Relaxed structures: R-3m B13C2(0001) on P63/mmc Ru(0001)

3 cells of B13C2(0001) on 13 of Ru(0001), with [01-10] along [7-5-20]; the film is strained by −0.4% and −0.4% in the plane and +0.3% along its normal. The learned potential PET-MAD placed the film on the substrate, for up to three pairs of terminations. DFT then relaxed up to 6 Å on each side of the interface, with the rest of the substrate held and the rest of the film rigid, and the same atoms of each slab alone.

The interface (117 B, 18 C and 78 Ru atoms), relaxed in r2SCAN+rVV10:
213
Lattice="-2.6992 9.3502 0 -6.7479 -7.0126 0 0 0 38.4" pbc="T T F"
Ru -6.747 -5.455 7.61
Ru -5.397 -3.118 7.61
Ru -6.747 -0.78 7.61
Ru -4.048 -0.78 7.61
Ru -1.349 -0.78 7.61
Ru -8.097 1.557 7.61
Ru -5.397 1.557 7.61
Ru -2.698 1.557 7.61
Ru -6.747 3.895 7.61
Ru -4.048 3.895 7.61
Ru -1.349 3.895 7.61
Ru -5.397 6.232 7.61
Ru -2.698 6.232 7.61
Ru -6.748 -3.896 9.662
Ru -4.049 -3.896 9.662
Ru -8.097 -1.558 9.662
Ru -5.398 -1.558 9.662
Ru -2.699 -1.558 9.662
Ru -6.748 0.78 9.662
Ru -4.049 0.78 9.662
Ru -1.349 0.78 9.662
Ru -8.097 3.117 9.662
Ru -5.398 3.117 9.662
Ru -2.699 3.117 9.662
Ru -4.049 5.455 9.662
Ru -2.699 7.792 9.662
Ru -6.749 -5.455 11.813
Ru -5.399 -3.118 11.813
Ru -6.749 -0.78 11.813
Ru -4.049 -0.78 11.813
Ru -1.35 -0.78 11.813
Ru -8.098 1.557 11.813
Ru -5.399 1.557 11.813
Ru -2.7 1.557 11.813
Ru -6.749 3.895 11.813
Ru -4.049 3.895 11.813
Ru -1.35 3.895 11.813
Ru -5.399 6.232 11.813
Ru -2.7 6.232 11.813
Ru -6.749 -3.893 13.943
Ru -4.044 -3.898 13.944
Ru -8.111 -1.545 13.948
Ru -5.398 -1.536 13.945
Ru -2.713 -1.544 13.948
Ru -6.745 0.805 13.945
Ru -1.347 0.792 13.941
Ru -2.721 3.128 13.945
Ru -2.703 7.801 13.946
Ru -4.055 0.799 13.979
Ru -8.099 3.125 13.973
Ru -5.407 3.13 13.998
Ru -4.056 5.462 13.965
Ru -5.403 -3.096 16.014
Ru -6.772 -0.788 16.019
Ru -1.36 -0.773 16.008
Ru -1.336 3.888 16.018
Ru -6.738 -5.44 16.062
Ru -4.074 -0.765 16.057
Ru -2.721 1.548 16.098
Ru -8.097 1.573 16.098
Ru -4.088 3.928 16.134
Ru -5.391 6.231 16.098
Ru -2.705 6.214 16.064
Ru -5.349 1.565 16.161
Ru -6.777 3.857 16.152
Ru -4.028 -3.894 18.109
Ru -2.657 -1.557 18.134
Ru -1.384 0.728 18.12
Ru -6.758 0.802 18.107
Ru -2.723 3.115 18.103
Ru -2.736 7.844 18.113
Ru -6.81 -3.796 18.166
Ru -8.001 -1.555 18.174
Ru -5.463 -1.65 18.152
Ru -5.397 3.133 18.241
Ru -8.09 3.068 18.336
Ru -4.089 5.473 18.253
Ru -4.022 0.839 18.411
B -6.971 -5.301 19.585
B -4.121 -1.049 19.594
B -2.522 6.31 19.59
B -4.709 -2.813 20.085
B -7.472 -0.277 20.084
B -1.971 1.292 20.14
B -7.071 1.501 20.101
B -3.275 2.537 20.082
B -1.511 3.075 20.078
B -6.07 5.305 20.122
B -2.928 -2.318 20.163
B -8.784 0.998 20.168
C -4.537 0.012 20.747
C -5.906 -5.488 20.763
C -3.238 5.47 20.754
B -4.862 -4.344 21.12
B -6.052 0.351 21.101
B -3.464 1.105 21.138
B -2.777 3.989 21.103
B -4.728 5.849 21.148
B -8.201 2.381 21.151
B -4.117 -1.503 21.26
B -0.68 1.915 21.254
B -2.149 6.582 21.268
B -6.547 1.968 21.717
B -3.93 2.75 21.709
B -5.913 4.621 21.725
B -5.309 -2.746 21.762
B -2.485 -1.927 21.828
B -7.216 -0.831 21.758
B -1.867 0.714 21.806
B -1.17 3.57 21.75
B -2.594 8.211 21.82
C -5.461 3.11 22.027
C -6.816 -2.34 22.057
C -1.418 -0.781 22.083
B -4.411 -3.898 22.816
B -6.67 0.522 22.811
B -3.061 1.592 22.828
B -7.983 1.794 22.832
B -2.618 3.366 22.805
B -5.346 5.953 22.834
B -3.96 -2.142 22.874
B -8.415 0.034 22.875
B -1.32 2.097 22.865
B -6.816 -2.339 23.508
B -1.418 -0.778 23.519
B -5.463 3.11 23.494
B -6.929 -5.208 24.14
B -5.195 -4.71 24.134
B -4.278 -1.006 24.144
B -5.574 0.244 24.129
B -3.849 0.754 24.132
B -8.315 2.892 24.134
B -2.928 4.452 24.13
B -4.231 5.693 24.133
B -2.491 6.201 24.144
C -6.817 -2.342 24.93
C -1.418 -0.784 24.93
C -5.467 3.112 24.93
B -6.385 -3.859 25.208
B -5.718 -1.21 25.207
B -2.946 -0.399 25.209
B -0.32 0.349 25.207
B -5.035 1.595 25.208
B -6.995 3.497 25.209
B -4.369 4.245 25.207
B -1.597 5.056 25.209
B -3.686 7.049 25.208
B -4.765 -4.253 25.814
B -4.096 -1.606 25.813
B -6.186 0.39 25.813
B -3.415 1.201 25.814
B -0.788 1.948 25.813
B -8.145 2.29 25.813
B -2.747 3.848 25.813
B -4.836 5.844 25.813
B -2.066 6.656 25.814
C -3.665 -3.123 26.093
C -7.714 0.773 26.093
C -2.316 2.332 26.093
B -6.642 -6.218 26.895
B -6.209 -4.449 26.897
B -5.292 -0.764 26.895
B -3.546 -0.253 26.898
B -4.86 1.005 26.897
B -7.595 3.642 26.898
B -3.943 4.691 26.895
B -2.197 5.201 26.898
B -3.51 6.459 26.897
B -3.672 -3.096 27.508
B -7.721 0.8 27.508
B -2.322 2.358 27.508
B -6.524 -3.356 28.222
B -7.842 -2.085 28.22
B -6.084 -1.579 28.219
B -2.444 -0.526 28.22
B -0.686 -0.02 28.219
B -5.174 2.098 28.222
B -6.493 3.369 28.22
B -4.734 3.876 28.219
B -3.824 7.552 28.222
C -3.669 -3.111 28.95
C -7.718 0.784 28.95
C -2.319 2.343 28.95
B -5.169 -2.745 29.281
B -2.598 -2.001 29.282
B -7.289 -0.703 29.268
B -1.891 0.855 29.268
B -6.647 1.895 29.282
B -3.819 2.709 29.281
B -1.249 3.454 29.282
B -5.94 4.751 29.268
B -2.47 8.163 29.281
B -6.341 -3.982 29.914
B -5.628 -1.102 29.909
B -3.083 -0.366 29.905
B -0.229 0.457 29.909
B -4.992 1.472 29.914
B -7.131 3.53 29.905
B -4.278 4.353 29.909
B -1.733 5.088 29.905
B -3.642 6.927 29.914
C -5.918 -5.451 30.021
C -4.568 0.004 30.021
C -3.218 5.458 30.021
B -7.47 -3.01 30.824
B -5.904 -2.559 30.823
B -2.072 -1.452 30.824
B -7.079 -1.43 30.811
B -1.68 0.129 30.811
B -6.121 2.444 30.824
B -4.554 2.895 30.823
B -5.729 4.025 30.811
B -3.204 8.35 30.823

The strained slab of R-3m B13C2(0001) alone (117 B and 18 C atoms), relaxed in r2SCAN+rVV10:
135
Lattice="-2.6992 9.3502 0 -6.7479 -7.0126 0 0 0 25.6" pbc="T T F"
B -4.421 5.765 7.214
B -5.761 -0.192 7.279
B -8.814 2.735 7.283
B -7.364 -0.114 7.625
B -8.641 1.137 7.629
B -2.885 -2.428 7.685
B -2.099 1.444 7.695
B -3.249 2.558 7.695
B -1.711 2.995 7.706
B -5.985 5.23 7.691
B -4.461 -2.946 7.781
B -7.035 1.499 7.945
C -5.94 -5.495 8.23
C -4.631 -0.022 8.223
C -3.275 5.481 8.182
B -2.185 6.581 8.539
B -4.83 -4.411 8.574
B -4.12 -1.489 8.618
B -3.547 1.103 8.579
B -0.704 1.921 8.629
B -2.829 3.994 8.583
B -6.094 0.395 8.882
B -8.166 2.405 8.875
B -4.739 5.83 8.899
B -5.315 -2.734 9.24
B -3.982 2.747 9.247
B -7.323 -0.843 9.32
B -1.89 0.704 9.261
B -1.174 3.564 9.255
B -2.619 8.154 9.326
B -2.535 -1.876 9.361
B -6.535 2.022 9.44
B -5.947 4.594 9.354
C -6.827 -2.332 9.577
C -1.419 -0.776 9.605
C -5.458 3.13 9.648
B -4.459 -3.894 10.346
B -8.498 -0.012 10.333
B -3.087 1.571 10.31
B -1.337 2.082 10.319
B -2.637 3.346 10.307
B -4.009 -2.101 10.356
B -5.43 5.987 10.43
B -6.759 0.495 10.463
B -8.057 1.754 10.465
B -6.842 -2.361 11.045
B -1.441 -0.747 11.057
B -5.415 3.138 11.079
B -6.988 -5.215 11.663
B -5.256 -4.721 11.679
B -4.33 -0.997 11.681
B -5.623 0.236 11.71
B -3.888 0.754 11.661
B -8.378 2.884 11.71
B -2.973 4.431 11.659
B -4.284 5.691 11.701
B -2.561 6.177 11.676
C -6.867 -2.348 12.477
C -1.469 -0.79 12.477
C -5.518 3.106 12.477
B -6.435 -3.865 12.755
B -5.769 -1.215 12.754
B -2.997 -0.404 12.756
B -0.37 0.343 12.754
B -5.086 1.589 12.755
B -7.045 3.492 12.756
B -4.419 4.239 12.754
B -1.647 5.05 12.756
B -3.736 7.043 12.755
B -4.815 -4.259 13.361
B -4.147 -1.612 13.36
B -6.236 0.384 13.36
B -3.466 1.196 13.361
B -0.838 1.942 13.36
B -8.195 2.284 13.36
B -2.797 3.842 13.36
B -4.887 5.838 13.36
B -2.116 6.65 13.361
C -3.716 -3.128 13.641
C -7.765 0.768 13.641
C -2.366 2.326 13.641
B -6.692 -6.223 14.442
B -6.26 -4.455 14.444
B -5.343 -0.769 14.442
B -3.597 -0.259 14.444
B -4.91 0.999 14.444
B -7.645 3.637 14.444
B -3.993 4.685 14.442
B -2.247 5.195 14.444
B -3.561 6.453 14.444
B -3.722 -3.102 15.055
B -7.771 0.794 15.055
B -2.373 2.353 15.055
B -6.574 -3.362 15.769
B -7.893 -2.091 15.767
B -6.134 -1.584 15.766
B -2.494 -0.532 15.767
B -0.736 -0.026 15.766
B -5.224 2.092 15.769
B -6.543 3.364 15.767
B -4.785 3.87 15.766
B -3.875 7.547 15.769
C -3.719 -3.117 16.497
C -7.768 0.779 16.497
C -2.37 2.337 16.497
B -5.219 -2.751 16.828
B -2.649 -2.006 16.829
B -7.34 -0.709 16.815
B -1.941 0.849 16.815
B -6.697 1.89 16.829
B -3.869 2.703 16.828
B -1.299 3.448 16.829
B -5.99 4.745 16.815
B -2.52 8.157 16.828
B -6.392 -3.988 17.461
B -5.678 -1.107 17.456
B -3.133 -0.372 17.453
B -0.28 0.451 17.456
B -5.042 1.467 17.461
B -7.182 3.524 17.453
B -4.329 4.347 17.456
B -1.783 5.083 17.453
B -3.693 6.921 17.461
C -5.968 -5.456 17.568
C -4.619 -0.002 17.568
C -3.269 5.452 17.568
B -7.521 -3.016 18.371
B -5.954 -2.565 18.37
B -2.122 -1.457 18.371
B -7.129 -1.435 18.358
B -1.731 0.123 18.358
B -6.171 2.439 18.371
B -4.604 2.89 18.37
B -5.779 4.019 18.358
B -3.255 8.344 18.37

The interface (117 B, 18 C and 78 Ru atoms), relaxed in r2SCAN+rVV10:
213
Lattice="-2.6992 9.3502 0 -6.7479 -7.0126 0 0 0 38.4" pbc="T T F"
Ru -6.747 -5.455 7.614
Ru -5.397 -3.118 7.614
Ru -6.747 -0.78 7.614
Ru -4.048 -0.78 7.614
Ru -1.349 -0.78 7.614
Ru -8.097 1.557 7.614
Ru -5.397 1.557 7.614
Ru -2.698 1.557 7.614
Ru -6.747 3.895 7.614
Ru -4.048 3.895 7.614
Ru -1.349 3.895 7.614
Ru -5.397 6.232 7.614
Ru -2.698 6.232 7.614
Ru -6.748 -3.896 9.666
Ru -4.049 -3.896 9.666
Ru -8.097 -1.558 9.666
Ru -5.398 -1.558 9.666
Ru -2.699 -1.558 9.666
Ru -6.748 0.78 9.666
Ru -4.049 0.78 9.666
Ru -1.349 0.78 9.666
Ru -8.097 3.117 9.666
Ru -5.398 3.117 9.666
Ru -2.699 3.117 9.666
Ru -4.049 5.455 9.666
Ru -2.699 7.792 9.666
Ru -6.749 -5.455 11.817
Ru -5.399 -3.118 11.817
Ru -6.749 -0.78 11.817
Ru -4.049 -0.78 11.817
Ru -1.35 -0.78 11.817
Ru -8.098 1.557 11.817
Ru -5.399 1.557 11.817
Ru -2.7 1.557 11.817
Ru -6.749 3.895 11.817
Ru -4.049 3.895 11.817
Ru -1.35 3.895 11.817
Ru -5.399 6.232 11.817
Ru -2.7 6.232 11.817
Ru -6.756 -3.896 13.939
Ru -4.028 -3.884 13.941
Ru -8.09 -1.544 13.938
Ru -6.733 0.793 13.949
Ru -1.369 0.782 13.947
Ru -8.086 3.123 13.948
Ru -4.059 5.46 13.947
Ru -2.685 -1.556 13.958
Ru -5.393 -1.528 13.959
Ru -4.045 0.793 13.988
Ru -5.387 3.121 13.957
Ru -2.713 3.121 13.966
Ru -2.707 7.799 13.966
Ru -6.759 -5.523 16.002
Ru -5.39 -3.129 15.963
Ru -6.728 3.912 16.009
Ru -1.391 3.888 16.02
Ru -2.702 6.181 16.038
Ru -3.999 -0.787 16.083
Ru -6.756 -0.732 16.079
Ru -1.377 -0.748 16.125
Ru -8.049 1.56 16.052
Ru -5.419 1.572 16.115
Ru -2.677 1.597 16.092
Ru -4.039 3.89 16.116
Ru -5.404 6.249 16.108
Ru -6.752 -3.924 17.955
Ru -5.406 -1.564 18.104
Ru -2.63 7.755 18.059
Ru -8.068 -1.547 18.234
Ru -8.054 3.158 18.201
Ru -5.392 3.175 18.216
Ru -4.04 5.511 18.196
Ru -4.149 -3.89 18.271
Ru -2.647 -1.624 18.315
Ru -6.743 0.79 18.324
Ru -4.038 0.866 18.282
Ru -1.337 0.676 18.39
Ru -2.613 3.128 18.754
B -5.755 -3.121 19.626
B -7.588 -3.054 19.668
B -4.214 -2.263 19.748
B -5.039 -0.362 19.678
B -8.227 1.689 19.758
B -4.293 2.431 19.841
B -4.143 4.235 19.794
B -6.62 -6.322 19.902
B -7.076 4.235 19.947
B -3.272 8.447 19.88
B -2.945 0.625 20.02
B -8.22 -1.182 20.134
B -1.62 2.983 20.948
B -4.415 5.633 20.901
B -3.023 -2.43 20.952
B -7.004 1.41 20.972
B -4.025 7.4 20.953
B -7.104 -5.254 21.076
B -6.641 -3.521 21.06
B -5.719 0.226 21.065
B -5.318 1.954 21.084
C -6.961 4.291 21.497
C -8.299 -1.113 21.612
C -2.901 0.442 21.556
B -5.889 5.42 21.926
B -5.733 -4.681 22.035
B -2.489 -1.061 21.984
B -7.195 -0.013 22.024
B -1.819 1.54 22.014
B -6.52 2.828 21.998
B -3.085 6.256 21.966
B -7.872 -2.6 22.059
B -4.385 0.81 22.073
B -3.636 -2.29 22.619
B -7.676 1.6 22.626
B -2.276 3.177 22.599
B -4.241 5.046 22.593
B -3.561 7.856 22.627
B -6.946 -5.863 22.682
B -6.25 -3.035 22.675
B -5.59 -0.401 22.684
B -4.904 2.426 22.694
C -5.149 -1.914 22.928
C -9.206 1.966 22.922
C -3.794 3.556 22.923
B -5.446 5.888 23.644
B -6.385 -4.496 23.709
B -7.698 -3.257 23.716
B -2.303 -1.685 23.675
B -6.785 0.456 23.706
B -5.054 0.962 23.726
B -1.403 2.019 23.695
B -6.361 2.22 23.7
B -3.697 6.4 23.667
B -5.156 -1.909 24.362
B -9.205 1.987 24.362
B -3.806 3.545 24.362
B -5.275 -4.786 25.006
B -8.004 -2.129 25.009
B -2.606 -0.571 25.009
B -7.595 -0.372 25.012
B -3.926 0.668 25.006
B -2.197 1.187 25.012
B -6.654 3.325 25.009
B -6.245 5.083 25.012
B -2.576 6.122 25.006
C -5.158 -1.909 25.8
C -9.207 1.987 25.8
C -3.809 3.546 25.8
B -4.715 -3.422 26.078
B -6.691 -1.535 26.077
B -4.071 -0.768 26.079
B -1.293 0.023 26.077
B -8.764 0.474 26.078
B -3.366 2.032 26.078
B -8.12 3.128 26.079
B -5.342 3.919 26.077
B -2.721 4.686 26.079
B -5.876 -4.619 26.684
B -7.852 -2.736 26.683
B -2.454 -1.177 26.683
B -7.148 0.067 26.683
B -4.527 0.836 26.684
B -1.75 1.625 26.683
B -6.503 2.719 26.683
B -5.798 5.521 26.683
B -3.177 6.29 26.684
C -7.408 -4.247 27.065
C -6.059 1.207 27.065
C -4.709 6.662 27.065
B -4.541 -4.048 27.726
B -7.319 -1.377 27.726
B -3.621 -0.304 27.727
B -8.589 -0.152 27.726
B -1.921 0.182 27.726
B -3.191 1.407 27.726
B -7.67 3.592 27.727
B -5.97 4.077 27.726
B -2.272 5.15 27.727
B -7.407 -4.232 28.53
B -6.057 1.222 28.53
B -4.707 6.676 28.53
B -4.874 -2.889 28.96
B -6.144 -1.673 28.959
B -4.453 -1.183 28.962
B -0.745 -0.115 28.959
B -8.923 1.007 28.96
B -3.524 2.565 28.96
B -8.502 2.713 28.962
B -4.794 3.781 28.959
B -3.103 4.271 28.962
B -6.965 -5.787 30.02
C -7.406 -4.259 30.003
B -6.303 -3.108 30.012
B -3.556 -2.312 30.017
B -5.616 -0.333 30.02
C -6.056 1.196 30.003
B -7.605 1.583 30.017
B -4.953 2.346 30.012
B -2.206 3.142 30.017
B -4.266 5.122 30.02
C -4.707 6.65 30.003
B -3.604 7.8 30.012
B -4.668 -3.611 30.481
B -6.872 -1.497 30.485
B -3.935 -0.649 30.491
B -1.474 0.062 30.485
B -8.716 0.285 30.481
B -3.318 1.843 30.481
B -7.984 3.247 30.491
B -5.522 3.958 30.485
B -2.586 4.805 30.491
C -8.307 -1.137 30.809
C -2.909 0.421 30.809
C -6.958 4.317 30.809

The strained slab of R-3m B13C2(0001) alone (117 B and 18 C atoms), relaxed in r2SCAN+rVV10:
135
Lattice="-2.6992 9.3502 0 -6.7479 -7.0126 0 0 0 24" pbc="T T F"
B -6.114 -2.453 6.519
B -5.753 -0.964 6.529
B -0.355 0.594 6.529
B -4.764 3.001 6.519
B -4.403 4.49 6.529
B -3.414 8.455 6.518
B -4.516 -2.06 6.811
B -8.564 1.835 6.811
B -3.166 3.394 6.811
B -7.278 -1.401 7.185
B -1.88 0.156 7.185
B -5.928 4.055 7.185
B -7.161 -5.176 7.606
B -6.748 -3.514 7.607
B -3.108 -2.406 7.635
B -5.811 0.278 7.606
B -7.156 1.489 7.635
B -5.399 1.94 7.607
B -1.758 3.048 7.635
B -4.462 5.732 7.606
B -4.049 7.395 7.607
C -8.282 -1.125 8.246
C -2.883 0.433 8.246
C -6.932 4.329 8.246
B -5.757 -4.644 8.605
B -4.408 0.81 8.605
B -3.058 6.264 8.605
B -7.881 -2.629 8.721
B -2.483 -1.071 8.722
B -7.228 0.019 8.718
B -1.83 1.578 8.718
B -6.532 2.825 8.721
B -5.878 5.474 8.718
B -6.937 -5.811 9.3
B -6.253 -3.063 9.304
B -3.646 -2.271 9.331
B -5.587 -0.357 9.3
B -7.695 1.624 9.331
B -4.904 2.391 9.304
B -2.296 3.183 9.33
B -4.238 5.098 9.3
B -3.554 7.845 9.304
C -5.183 -1.891 9.577
C -9.232 2.005 9.577
C -3.833 3.563 9.577
B -6.364 -4.497 10.348
B -5.014 0.958 10.348
B -3.665 6.412 10.348
B -7.677 -3.242 10.389
B -2.279 -1.683 10.389
B -6.765 0.469 10.386
B -1.367 2.028 10.386
B -6.327 2.212 10.389
B -5.416 5.923 10.387
B -5.15 -1.897 11.026
B -9.199 1.999 11.026
B -3.8 3.558 11.026
B -5.269 -4.774 11.67
B -7.998 -2.117 11.672
B -2.6 -0.559 11.672
B -7.589 -0.359 11.675
B -3.92 0.68 11.67
B -2.191 1.199 11.675
B -6.648 3.337 11.672
B -6.239 5.095 11.675
B -2.57 6.135 11.67
C -5.152 -1.896 12.464
C -9.201 1.999 12.464
C -3.803 3.558 12.464
B -4.709 -3.41 12.742
B -6.685 -1.523 12.741
B -4.065 -0.756 12.743
B -1.287 0.035 12.741
B -8.758 0.486 12.742
B -3.36 2.044 12.742
B -8.114 3.14 12.743
B -5.336 3.931 12.741
B -2.715 4.698 12.743
B -5.87 -4.606 13.348
B -7.846 -2.723 13.347
B -2.448 -1.165 13.347
B -7.142 0.079 13.347
B -4.521 0.848 13.348
B -1.744 1.637 13.347
B -6.497 2.731 13.347
B -5.792 5.533 13.347
B -3.171 6.302 13.348
C -7.402 -4.235 13.728
C -6.053 1.22 13.728
C -4.703 6.674 13.728
B -4.535 -4.035 14.39
B -7.313 -1.365 14.39
B -3.615 -0.292 14.391
B -8.583 -0.14 14.39
B -1.915 0.194 14.39
B -3.185 1.419 14.39
B -7.664 3.604 14.391
B -5.964 4.09 14.39
B -2.266 5.163 14.391
B -7.401 -4.22 15.194
B -6.051 1.234 15.194
B -4.702 6.688 15.194
B -4.868 -2.877 15.624
B -6.138 -1.661 15.623
B -4.447 -1.171 15.625
B -0.739 -0.103 15.623
B -8.917 1.019 15.624
B -3.518 2.578 15.624
B -8.496 2.725 15.625
B -4.788 3.794 15.623
B -3.097 4.283 15.625
B -6.959 -5.775 16.683
C -7.4 -4.246 16.666
B -6.297 -3.096 16.676
B -3.55 -2.3 16.68
B -5.61 -0.321 16.683
C -6.051 1.208 16.666
B -7.599 1.596 16.68
B -4.947 2.358 16.676
B -2.2 3.154 16.68
B -4.26 5.134 16.683
C -4.701 6.662 16.666
B -3.598 7.813 16.676
B -4.661 -3.599 17.145
B -6.866 -1.484 17.149
B -1.468 0.074 17.149
B -8.71 0.297 17.145
B -3.312 1.855 17.145
B -5.516 3.97 17.149
B -3.929 -0.637 17.154
B -7.978 3.259 17.154
B -2.58 4.817 17.154
C -8.301 -1.125 17.473
C -2.903 0.433 17.473
C -6.952 4.329 17.473

The interface (117 B, 18 C and 78 Ru atoms), relaxed in r2SCAN+rVV10:
213
Lattice="-2.6992 9.3502 0 -6.7479 -7.0126 0 0 0 38.4" pbc="T T F"
Ru -6.747 -5.455 7.479
Ru -5.397 -3.118 7.479
Ru -6.747 -0.78 7.479
Ru -4.048 -0.78 7.479
Ru -1.349 -0.78 7.479
Ru -8.097 1.557 7.479
Ru -5.397 1.557 7.479
Ru -2.698 1.557 7.479
Ru -6.747 3.895 7.479
Ru -4.048 3.895 7.479
Ru -1.349 3.895 7.479
Ru -5.397 6.232 7.479
Ru -2.698 6.232 7.479
Ru -6.748 -3.896 9.532
Ru -4.049 -3.896 9.532
Ru -8.097 -1.558 9.532
Ru -5.398 -1.558 9.532
Ru -2.699 -1.558 9.532
Ru -6.748 0.78 9.532
Ru -4.049 0.78 9.532
Ru -1.349 0.78 9.532
Ru -8.097 3.117 9.532
Ru -5.398 3.117 9.532
Ru -2.699 3.117 9.532
Ru -4.049 5.455 9.532
Ru -2.699 7.792 9.532
Ru -6.749 -5.455 11.683
Ru -5.399 -3.118 11.683
Ru -6.749 -0.78 11.683
Ru -4.049 -0.78 11.683
Ru -1.35 -0.78 11.683
Ru -8.098 1.557 11.683
Ru -5.399 1.557 11.683
Ru -2.7 1.557 11.683
Ru -6.749 3.895 11.683
Ru -4.049 3.895 11.683
Ru -1.35 3.895 11.683
Ru -5.399 6.232 11.683
Ru -2.7 6.232 11.683
Ru -6.743 -3.887 13.845
Ru -4.029 -3.892 13.828
Ru -2.717 -1.552 13.82
Ru -8.099 -1.536 13.831
Ru -5.403 -1.538 13.819
Ru -6.772 0.778 13.821
Ru -4.044 0.785 13.824
Ru -1.351 0.809 13.817
Ru -8.102 3.127 13.796
Ru -5.407 3.125 13.846
Ru -2.703 3.123 13.829
Ru -4.061 5.463 13.833
Ru -2.699 7.813 13.838
Ru -6.749 -5.492 15.93
Ru -5.332 -3.082 15.924
Ru -4.063 -0.789 15.922
Ru -1.417 -0.741 15.912
Ru -5.411 1.482 15.921
Ru -8.072 1.582 15.941
Ru -4.027 3.901 15.931
Ru -1.369 3.915 15.922
Ru -2.713 6.217 15.93
Ru -6.749 -0.807 15.993
Ru -2.713 1.567 15.982
Ru -6.793 3.913 15.951
Ru -5.377 6.238 15.997
Ru -6.768 -3.916 17.896
Ru -5.413 3.139 17.895
Ru -2.681 7.805 17.899
Ru -6.811 0.778 18.038
Ru -1.319 0.811 18.023
Ru -4.021 -3.948 18.058
Ru -8.103 -1.556 18.079
Ru -2.737 -1.513 18.14
Ru -4.072 0.768 18.108
Ru -8.114 3.113 18.122
Ru -2.718 3.081 18.073
Ru -4.033 5.442 18.099
Ru -5.358 -1.558 18.166
B -5.397 -3.404 19.666
B -6.74 -2.143 19.746
B -1.182 -0.634 19.666
B -5.681 1.657 19.666
B -3.934 2.193 19.751
B -4.303 6.937 19.757
B -7.179 -3.925 19.865
B -5.269 3.446 19.881
B -2.545 7.448 19.877
C -4.098 -0.796 20.336
C -8.144 3.101 20.402
C -2.752 4.662 20.594
B -5.203 -1.885 20.68
B -2.6 -1.209 20.676
B -4.483 0.715 20.671
B -5.891 -4.797 20.777
B -9.18 1.992 20.781
B -6.661 2.762 20.774
B -3.805 3.562 20.837
B -1.265 4.301 20.814
B -3.18 6.124 20.83
B -4.738 -3.532 21.322
B -1.41 0.019 21.321
B -6.143 1.128 21.315
B -6.807 -1.515 21.403
B -3.365 1.915 21.403
B -0.766 2.654 21.445
B -4.819 6.571 21.407
B -8.745 0.366 21.451
B -5.479 3.949 21.459
C -7.211 -0.001 21.677
C -1.85 1.512 21.677
C -5.926 5.462 21.681
B -6.044 -4.125 22.45
B -5.613 -2.37 22.43
B -1.982 -1.316 22.43
B -4.702 1.3 22.425
B -7.36 -2.863 22.479
B -6.014 2.552 22.451
B -4.266 3.058 22.488
B -3.379 6.774 22.49
B -2.944 8.536 22.453
B -7.196 0.001 23.127
B -1.855 1.504 23.126
B -5.931 5.475 23.128
B -4.815 -1.543 23.74
B -3.088 -1.042 23.741
B -4.387 0.201 23.74
B -5.727 -5.247 23.751
B -8.873 2.361 23.753
B -7.136 2.839 23.753
B -3.47 3.908 23.767
B -1.734 4.411 23.765
B -3.038 5.66 23.767
C -7.25 -0.013 24.548
C -1.851 1.545 24.548
C -5.9 5.441 24.548
B -7.067 -5.84 24.826
B -3.645 -2.397 24.827
B -8.339 -1.154 24.825
B -5.717 -0.386 24.826
B -2.941 0.404 24.825
B -7.694 1.499 24.827
B -2.295 3.057 24.827
B -6.99 4.3 24.825
B -4.368 5.068 24.826
B -5.907 -4.644 25.431
B -7.88 -2.76 25.431
B -5.262 -1.99 25.432
B -2.482 -1.201 25.431
B -4.557 0.81 25.431
B -9.31 1.906 25.432
B -6.531 2.695 25.431
B -3.912 3.464 25.432
B -3.207 6.264 25.431
C -6.349 -3.132 25.712
C -4.999 2.322 25.712
C -3.65 7.777 25.712
B -6.461 -6.006 26.501
B -3.806 -1.789 26.502
B -5.111 -0.552 26.501
B -3.382 -0.039 26.498
B -7.855 2.107 26.502
B -2.457 3.665 26.502
B -7.431 3.857 26.498
B -3.762 4.902 26.501
B -2.033 5.415 26.498
B -6.249 -3.154 27.13
B -4.9 2.3 27.13
B -3.55 7.755 27.13
B -6.249 -0.262 27.755
B -0.851 1.296 27.755
B -4.9 5.192 27.755
B -3.462 -2.881 27.855
B -7.961 -0.798 27.853
B -2.563 0.76 27.853
B -7.511 1.015 27.855
B -2.112 2.573 27.855
B -6.611 4.656 27.853
C -6.242 -3.155 28.572
C -4.892 2.299 28.572
C -3.542 7.753 28.572
B -7.379 -4.233 28.823
B -6.748 -1.672 28.824
B -1.35 -0.114 28.824
B -6.03 1.221 28.823
B -5.399 3.782 28.824
B -4.68 6.676 28.823
B -4.748 -3.523 28.97
B -8.796 0.373 28.97
B -3.398 1.931 28.97
B -6.872 -5.895 29.244
B -5.523 -0.441 29.244
B -4.173 5.014 29.244
B -3.555 -2.264 29.601
B -8.329 -1.302 29.604
B -2.93 0.257 29.604
B -7.604 1.631 29.601
B -2.205 3.19 29.601
B -6.979 4.153 29.604
C -4.084 -0.795 29.959
C -8.133 3.101 29.959
C -2.734 4.659 29.959
B -3.894 -3.738 30.425
B -7.943 0.158 30.425
B -2.544 1.716 30.425
B -6.766 -1.019 30.49
B -1.368 0.539 30.49
B -6.353 0.654 30.485
B -0.954 2.212 30.485
B -5.417 4.435 30.49
B -5.003 6.108 30.485
B -6.571 -5.966 30.948
B -5.221 -0.512 30.948
B -3.872 4.942 30.948
